Relaxed structures from a DFT study of interstitial Cu at the 30° Shockley partial in Si (Fd-3m)

They can include metastable forms and reference structures, such as a clean host or a free molecule. Learned potentials proposed many of the starting structures, and made any amorphous part.

The defect in the dipole's cell (CuSi576, charge +1), relaxed in r2SCAN:
577
Lattice="20.5541 -18.8822 0.9265 19.5229 18.8822 -0.7957 0 0 15.3992" pbc="T T T"
Si 11.996 9.025 -0.319
Si 27.567 9.826 -0.264
Si 16.501 5.887 -0.151
Si 25.382 6.672 -0.175
Si 25.363 9.021 -0.184
Si 14.235 9.806 -0.203
Si 14.266 12.174 -0.181
Si 16.55 3.531 -0.085
Si 23.224 3.532 -0.072
Si 23.172 5.884 -0.125
Si 18.726 6.667 -0.123
Si 18.709 9.023 -0.138
Si 20.932 9.806 -0.134
Si 20.941 12.162 -0.105
Si 23.16 12.949 -0.131
Si 16.507 12.95 -0.115
Si 23.195 15.305 -0.065
Si 21.017 2.741 -0.047
Si 16.563 15.309 -0.042
Si 18.805 16.107 -0.017
Si 12.379 -0.411 0.14
Si 18.912 -0.398 0.082
Si 14.55 0.389 0.067
Si 21.116 0.388 0.061
Si 25.74 -2.74 0.233
Si 12.422 -2.778 0.265
Si 28.083 -6.665 0.4
Si 10.289 -6.034 0.435
Si 10.284 -3.726 0.436
Si 30.283 -3.512 0.399
Si 30.338 -5.891 0.513
Si 8.049 -6.725 0.556
Si 5.878 -2.773 0.671
Si 32.699 -2.762 0.818
Si 5.952 -0.392 0.849
Si 3.788 0.409 0.941
Si 39.553 -0.408 1.069
Si 37.362 0.401 1.121
Si 4.065 2.764 1.163
Si 6.333 3.529 1.243
Cu 30.841 -1.383 1.305
Si 32.936 -0.346 1.283
Si 6.377 5.893 1.319
Si 33.133 3.618 1.428
Si 33.14 5.957 1.479
Si 8.626 6.645 1.518
Si 30.915 2.922 1.633
Si 28.7 6.72 1.609
Si 28.689 9.058 1.632
Si 10.879 9.828 1.581
Si 9.185 -0.625 1.716
Si 10.949 2.693 1.68
Si 13.137 5.878 1.68
Si 26.505 5.9 1.739
Si 15.36 9.028 1.737
Si 13.173 3.515 1.762
Si 26.544 3.547 1.79
Si 19.842 5.881 1.811
Si 15.368 6.666 1.758
Si 22.059 6.664 1.801
Si 22.039 9.017 1.788
Si 17.592 9.808 1.784
Si 24.254 9.799 1.751
Si 24.255 12.148 1.776
Si 17.611 12.167 1.814
Si 19.84 12.952 1.829
Si 24.474 0.395 1.941
Si 17.679 2.744 1.862
Si 24.346 2.748 1.853
Si 19.895 3.527 1.868
Si 19.89 15.309 1.901
Si 22.115 16.107 1.883
Si 15.595 -0.4 2.041
Si 22.27 -0.4 1.978
Si 28.773 -0.333 1.957
Si 11.245 0.367 2.037
Si 17.8 0.391 2.003
Si 17.967 -16.112 2.096
Si 20.193 -15.318 2.079
Si 20.174 -3.535 2.112
Si 15.724 -2.753 2.127
Si 22.391 -2.752 2.117
Si 20.241 -12.961 2.15
Si 15.829 -12.152 2.204
Si 22.471 -12.178 2.167
Si 15.824 -9.804 2.229
Si 22.486 -9.818 2.196
Si 18.04 -9.023 2.192
Si 24.719 -9.041 2.243
Si 18.015 -6.671 2.179
Si 24.704 -6.678 2.22
Si 13.57 -5.904 2.242
Si 20.232 -5.889 2.169
Si 13.526 -3.552 2.192
Si 26.856 -3.529 2.203
Si 11.389 -9.063 2.348
Si 26.939 -5.893 2.299
Si 9.17 -2.884 2.328
Si 29.09 -2.753 2.321
Si 30.878 0.707 2.346
Si 29.2 -9.855 2.403
Si 11.375 -6.725 2.371
Si 31.464 -6.673 2.481
Si 6.943 -5.956 2.5
Si 6.961 -3.618 2.546
Si 33.712 -5.918 2.668
Si 7.256 0.365 2.697
Si 33.771 -3.555 2.766
Si 36.03 -2.773 2.824
Si 2.718 -0.407 2.86
Si 0.528 0.4 2.913
Si 36.294 -0.417 3.043
Si 34.136 0.406 3.179
Si 7.477 2.706 3.151
Si 34.203 2.785 3.317
Si 32.032 6.721 3.425
Si 9.747 3.432 3.536
Si 29.795 3.724 3.546
Si 9.753 5.823 3.477
Si 29.791 6.033 3.545
Si 11.996 9.024 3.536
Si 11.989 6.644 3.579
Si 27.582 9.811 3.585
Si 14.317 2.736 3.728
Si 27.655 2.777 3.716
Si 16.495 5.883 3.7
Si 23.182 5.884 3.723
Si 18.721 6.665 3.727
Si 25.392 6.676 3.672
Si 18.708 9.022 3.711
Si 25.369 9.025 3.665
Si 14.235 9.807 3.652
Si 20.932 9.807 3.715
Si 14.262 12.174 3.682
Si 20.947 12.164 3.743
Si 16.501 12.951 3.742
Si 23.169 12.95 3.716
Si 21.024 2.742 3.801
Si 16.543 3.525 3.767
Si 23.232 3.53 3.776
Si 16.558 15.311 3.824
Si 23.216 15.308 3.78
Si 18.796 16.106 3.842
Si 18.954 -0.395 3.919
Si 25.515 -0.397 3.917
Si 14.437 0.386 3.948
Si 21.157 0.39 3.899
Si 27.687 0.41 3.889
Si 21.277 -16.115 3.996
Si 16.891 -15.308 4.047
Si 23.519 -15.322 4.021
Si 19.054 -2.749 4.026
Si 12.225 -0.429 4.047
Si 16.921 -12.952 4.112
Si 23.576 -12.962 4.095
Si 19.141 -12.169 4.085
Si 19.146 -9.813 4.114
Si 21.37 -9.033 4.118
Si 21.348 -6.676 4.102
Si 16.903 -5.891 4.105
Si 23.574 -5.899 4.131
Si 16.846 -3.538 4.052
Si 23.517 -3.543 4.064
Si 12.415 -2.774 4.122
Si 25.736 -2.743 4.11
Si 25.818 -12.189 4.161
Si 12.51 -9.83 4.244
Si 25.842 -9.822 4.182
Si 14.715 -9.026 4.164
Si 14.693 -6.678 4.155
Si 28.082 -9.044 4.299
Si 28.088 -6.664 4.253
Si 10.245 -5.914 4.292
Si 10.225 -3.553 4.3
Si 30.343 -3.472 4.303
Si 8.046 -6.725 4.407
Si 30.329 -5.858 4.358
Si 5.919 -2.792 4.513
Si 6.132 -0.43 4.636
Si 32.625 -2.738 4.663
Si 3.925 0.392 4.745
Si 30.929 0.621 4.778
Si 32.979 -0.409 5.047
Si 39.496 -0.408 4.958
Si 37.304 0.399 5.026
Si 4.084 2.755 5.002
Si 6.347 3.519 5.077
Si 6.385 5.887 5.16
Si 33.136 3.625 5.263
Si 33.142 5.961 5.328
Si 30.934 2.884 5.385
Si 8.631 6.644 5.363
Si 10.875 9.835 5.432
Si 10.922 2.68 5.545
Si 13.128 5.866 5.534
Si 28.697 6.724 5.509
Si 28.689 9.061 5.505
Si 13.158 3.499 5.616
Si 26.539 3.55 5.642
Si 26.5 5.902 5.595
Si 15.362 6.657 5.61
Si 22.061 6.664 5.647
Si 15.359 9.02 5.587
Si 22.038 9.016 5.636
Si 17.592 9.802 5.633
Si 24.253 9.797 5.6
Si 24.251 12.145 5.629
Si 28.983 -0.366 5.723
Si 17.683 2.745 5.708
Si 24.342 2.748 5.711
Si 19.898 3.528 5.715
Si 19.845 5.881 5.658
Si 17.616 12.162 5.661
Si 19.845 12.951 5.676
Si 19.9 15.308 5.746
Si 22.126 16.107 5.724
Si 15.63 -0.4 5.846
Si 17.826 0.393 5.824
Si 24.436 0.395 5.839
Si 20.186 -15.317 5.936
Si 22.241 -0.402 5.856
Si 17.958 -16.113 5.958
Si 20.237 -12.959 6.004
Si 22.467 -12.173 6.02
Si 22.486 -9.814 6.047
Si 18.04 -9.023 6.044
Si 18.013 -6.671 6.033
Si 20.23 -5.891 6.022
Si 13.532 -3.555 6.04
Si 20.171 -3.537 5.964
Si 15.729 -2.754 5.969
Si 22.386 -2.754 5.971
Si 11.088 0.348 5.987
Si 15.83 -12.15 6.051
Si 15.824 -9.802 6.08
Si 24.72 -9.035 6.095
Si 24.712 -6.672 6.071
Si 13.576 -5.907 6.085
Si 26.946 -5.883 6.148
Si 26.912 -3.516 6.064
Si 29.149 -2.699 6.144
Si 11.389 -9.066 6.174
Si 11.379 -6.729 6.172
Si 29.201 -9.855 6.251
Si 31.449 -6.665 6.324
Si 9.143 -2.874 6.305
Si 6.937 -5.959 6.354
Si 6.944 -3.622 6.425
Si 33.694 -5.903 6.521
Si 33.735 -3.535 6.605
Si 35.997 -2.765 6.677
Si 2.78 -0.405 6.656
Si 0.588 0.399 6.722
Si 7.091 0.394 6.65
Si 36.157 -0.402 6.935
Si 9.141 -0.621 6.961
Si 7.448 2.724 7.021
Si 33.951 0.423 7.053
Si 34.162 2.786 7.17
Si 9.746 5.828 7.331
Si 32.03 6.722 7.275
Si 9.732 3.441 7.392
Si 29.846 3.554 7.389
Si 29.831 5.914 7.39
Si 11.984 6.646 7.429
Si 11.995 9.025 7.382
Si 27.567 9.826 7.435
Si 16.501 5.886 7.549
Si 25.382 6.672 7.525
Si 25.363 9.02 7.515
Si 14.234 9.807 7.497
Si 14.263 12.174 7.519
Si 27.837 0.423 7.649
Si 14.33 2.735 7.574
Si 27.658 2.769 7.56
Si 16.55 3.531 7.614
Si 23.224 3.532 7.628
Si 23.172 5.884 7.575
Si 18.726 6.666 7.577
Si 18.709 9.022 7.562
Si 20.932 9.805 7.566
Si 20.943 12.162 7.595
Si 23.161 12.948 7.568
Si 16.504 12.951 7.584
Si 23.197 15.304 7.634
Si 25.627 -0.397 7.734
Si 21.017 2.741 7.653
Si 16.562 15.31 7.658
Si 18.804 16.106 7.683
Si 21.291 -16.115 7.84
Si 12.378 -0.411 7.839
Si 18.911 -0.398 7.781
Si 14.55 0.389 7.767
Si 21.115 0.388 7.761
Si 16.865 -15.315 7.901
Si 23.531 -15.324 7.862
Si 23.582 -12.964 7.939
Si 19.133 -12.173 7.937
Si 16.838 -3.537 7.903
Si 23.526 -3.537 7.912
Si 19.045 -2.75 7.877
Si 25.752 -2.746 7.95
Si 16.911 -12.957 7.964
Si 25.824 -12.195 8.005
Si 19.145 -9.815 7.964
Si 25.844 -9.826 8.03
Si 14.708 -9.031 8.015
Si 21.37 -9.032 7.969
Si 14.682 -6.681 8.008
Si 21.352 -6.675 7.952
Si 16.893 -5.89 7.956
Si 23.579 -5.894 7.979
Si 12.421 -2.778 7.965
Si 12.494 -9.814 8.096
Si 28.083 -9.044 8.148
Si 28.087 -6.663 8.102
Si 10.289 -6.034 8.135
Si 10.284 -3.726 8.135
Si 30.331 -3.45 8.147
Si 30.322 -5.841 8.206
Si 8.049 -6.725 8.255
Si 5.879 -2.773 8.371
Si 32.6 -2.716 8.526
Si 5.953 -0.392 8.548
Si 3.789 0.409 8.64
Si 39.554 -0.408 8.767
Si 37.364 0.398 8.819
Si 4.066 2.764 8.862
Si 6.333 3.529 8.943
Si 32.819 -0.376 8.984
Si 6.377 5.894 9.018
Si 33.116 3.612 9.134
Si 33.135 5.951 9.18
Si 8.626 6.646 9.217
Si 28.699 6.722 9.31
Si 28.688 9.06 9.332
Si 10.876 9.836 9.278
Si 9.185 -0.625 9.416
Si 10.949 2.693 9.38
Si 30.908 2.877 9.354
Si 13.137 5.877 9.38
Si 26.504 5.899 9.438
Si 15.36 9.027 9.435
Si 24.254 9.8 9.45
Si 13.173 3.515 9.461
Si 26.544 3.546 9.489
Si 19.843 5.881 9.51
Si 15.368 6.665 9.458
Si 22.059 6.665 9.5
Si 22.039 9.017 9.487
Si 17.592 9.807 9.483
Si 24.256 12.148 9.475
Si 17.611 12.166 9.511
Si 19.84 12.952 9.528
Si 28.828 -0.378 9.65
Si 24.471 0.393 9.64
Si 17.678 2.743 9.562
Si 24.347 2.746 9.552
Si 19.895 3.527 9.567
Si 19.891 15.309 9.599
Si 22.116 16.106 9.582
Si 15.594 -0.4 9.741
Si 22.267 -0.401 9.677
Si 11.245 0.367 9.736
Si 17.799 0.391 9.703
Si 17.967 -16.115 9.796
Si 20.192 -15.319 9.778
Si 20.173 -3.536 9.81
Si 15.723 -2.753 9.827
Si 22.388 -2.753 9.814
Si 20.241 -12.962 9.85
Si 15.824 -12.155 9.904
Si 22.471 -12.179 9.867
Si 15.822 -9.806 9.929
Si 22.486 -9.82 9.896
Si 18.038 -9.025 9.892
Si 24.718 -9.042 9.943
Si 18.014 -6.672 9.879
Si 24.705 -6.68 9.92
Si 13.57 -5.904 9.942
Si 20.231 -5.89 9.868
Si 13.526 -3.551 9.891
Si 26.896 -3.53 9.914
Si 11.388 -9.062 10.049
Si 26.936 -5.893 9.998
Si 9.17 -2.884 10.027
Si 29.119 -2.706 9.995
Si 30.889 0.616 9.961
Si 29.201 -9.854 10.101
Si 11.375 -6.724 10.071
Si 31.453 -6.664 10.162
Si 6.943 -5.956 10.2
Si 6.962 -3.618 10.246
Si 33.701 -5.909 10.36
Si 33.749 -3.544 10.429
Si 7.256 0.365 10.397
Si 36.016 -2.774 10.516
Si 2.72 -0.407 10.558
Si 0.531 0.399 10.61
Si 36.292 -0.419 10.736
Si 34.129 0.386 10.827
Si 7.477 2.706 10.851
Si 34.202 2.767 11.007
Si 32.028 6.72 11.123
Si 9.748 3.432 11.236
Si 29.79 3.721 11.241
Si 9.753 5.823 11.176
Si 29.788 6.029 11.244
Si 11.995 9.025 11.23
Si 11.989 6.645 11.277
Si 14.234 9.808 11.348
Si 27.582 9.812 11.285
Si 14.317 2.736 11.428
Si 27.652 2.772 11.414
Si 16.495 5.883 11.399
Si 23.181 5.884 11.422
Si 18.721 6.665 11.427
Si 25.391 6.677 11.37
Si 18.708 9.022 11.41
Si 25.368 9.026 11.364
Si 20.932 9.807 11.415
Si 14.26 12.177 11.368
Si 20.947 12.164 11.442
Si 16.501 12.951 11.439
Si 23.169 12.95 11.416
Si 27.689 0.404 11.542
Si 21.024 2.743 11.5
Si 16.543 3.525 11.466
Si 23.231 3.531 11.474
Si 16.557 15.31 11.511
Si 23.217 15.308 11.479
Si 18.795 16.106 11.538
Si 18.952 -0.396 11.618
Si 25.518 -0.398 11.612
Si 14.438 0.386 11.648
Si 21.155 0.39 11.597
Si 21.279 -16.115 11.695
Si 16.886 -15.312 11.744
Si 23.52 -15.322 11.721
Si 19.053 -2.749 11.725
Si 12.225 -0.429 11.746
Si 16.919 -12.956 11.81
Si 23.576 -12.963 11.794
Si 19.139 -12.171 11.784
Si 19.145 -9.815 11.813
Si 21.369 -9.034 11.817
Si 21.347 -6.678 11.802
Si 16.902 -5.891 11.804
Si 23.573 -5.9 11.829
Si 16.846 -3.539 11.751
Si 23.514 -3.544 11.76
Si 12.415 -2.774 11.822
Si 25.731 -2.746 11.793
Si 25.818 -12.189 11.86
Si 12.509 -9.831 11.944
Si 25.842 -9.822 11.881
Si 14.714 -9.027 11.864
Si 14.692 -6.678 11.855
Si 28.089 -6.665 11.948
Si 28.083 -9.044 11.997
Si 10.245 -5.913 11.993
Si 30.328 -5.847 12.046
Si 10.225 -3.553 12
Si 30.34 -3.459 11.976
Si 8.046 -6.724 12.107
Si 5.919 -2.792 12.213
Si 32.62 -2.731 12.339
Si 6.132 -0.43 12.336
Si 3.925 0.391 12.445
Si 30.932 0.614 12.418
Si 32.981 -0.405 12.716
Si 39.501 -0.408 12.654
Si 37.311 0.399 12.714
Si 4.084 2.755 12.702
Si 6.347 3.519 12.776
Si 6.385 5.887 12.859
Si 33.134 3.619 12.95
Si 33.142 5.955 13.023
Si 30.935 2.867 13.068
Si 8.631 6.643 13.063
Si 10.877 9.833 13.128
Si 10.922 2.68 13.244
Si 13.128 5.867 13.233
Si 28.696 6.726 13.205
Si 28.688 9.062 13.205
Si 13.158 3.5 13.316
Si 26.535 3.553 13.333
Si 26.498 5.905 13.293
Si 15.362 6.659 13.308
Si 22.061 6.664 13.346
Si 15.358 9.022 13.284
Si 22.038 9.016 13.336
Si 17.591 9.803 13.332
Si 24.253 9.797 13.3
Si 24.251 12.145 13.329
Si 28.984 -0.357 13.394
Si 17.683 2.745 13.408
Si 24.34 2.749 13.408
Si 19.899 3.528 13.414
Si 19.845 5.882 13.357
Si 17.615 12.162 13.358
Si 19.844 12.951 13.375
Si 19.898 15.308 13.443
Si 22.125 16.107 13.424
Si 15.63 -0.4 13.546
Si 17.826 0.393 13.524
Si 24.434 0.396 13.528
Si 20.187 -15.317 13.634
Si 22.24 -0.401 13.554
Si 17.96 -16.114 13.652
Si 20.237 -12.96 13.702
Si 15.829 -12.152 13.749
Si 22.467 -12.174 13.719
Si 22.485 -9.815 13.746
Si 18.039 -9.024 13.743
Si 18.012 -6.672 13.732
Si 20.229 -5.891 13.72
Si 13.533 -3.555 13.74
Si 20.169 -3.537 13.663
Si 26.894 -3.519 13.749
Si 15.729 -2.754 13.669
Si 22.383 -2.753 13.666
Si 11.088 0.348 13.686
Si 15.824 -9.804 13.779
Si 24.719 -9.037 13.794
Si 24.71 -6.674 13.769
Si 13.576 -5.907 13.784
Si 26.945 -5.885 13.841
Si 29.124 -2.698 13.806
Si 29.201 -9.856 13.948
Si 11.389 -9.066 13.873
Si 11.379 -6.729 13.872
Si 31.454 -6.667 14.006
Si 9.143 -2.874 14.005
Si 6.937 -5.959 14.055
Si 6.943 -3.622 14.125
Si 33.699 -5.911 14.215
Si 33.749 -3.543 14.253
Si 36.008 -2.766 14.371
Si 2.779 -0.405 14.357
Si 0.586 0.399 14.422
Si 7.09 0.394 14.351
Si 36.174 -0.403 14.625
Si 9.141 -0.621 14.661
Si 33.974 0.428 14.704
Si 7.448 2.723 14.721
Si 34.168 2.791 14.857
Si 9.746 5.829 15.03
Si 32.033 6.72 14.971
Si 9.732 3.44 15.092
Si 29.842 3.554 15.062
Si 29.832 5.915 15.085
Si 11.985 6.646 15.128
Si 27.829 0.435 15.317
Si 14.33 2.736 15.274
Si 27.652 2.779 15.253
Si 25.621 -0.39 15.427
Si 21.291 -16.115 15.539
Si 16.871 -15.313 15.596
Si 23.531 -15.324 15.561
Si 23.582 -12.964 15.638
Si 19.135 -12.172 15.636
Si 16.838 -3.537 15.603
Si 23.518 -3.537 15.609
Si 19.046 -2.75 15.577
Si 16.912 -12.955 15.661
Si 25.824 -12.195 15.704
Si 19.146 -9.815 15.663
Si 25.843 -9.826 15.729
Si 14.709 -9.031 15.714
Si 21.37 -9.032 15.668
Si 14.682 -6.681 15.708
Si 21.352 -6.675 15.651
Si 16.893 -5.89 15.656
Si 23.579 -5.894 15.677
Si 12.495 -9.816 15.794
Si 28.084 -9.047 15.847
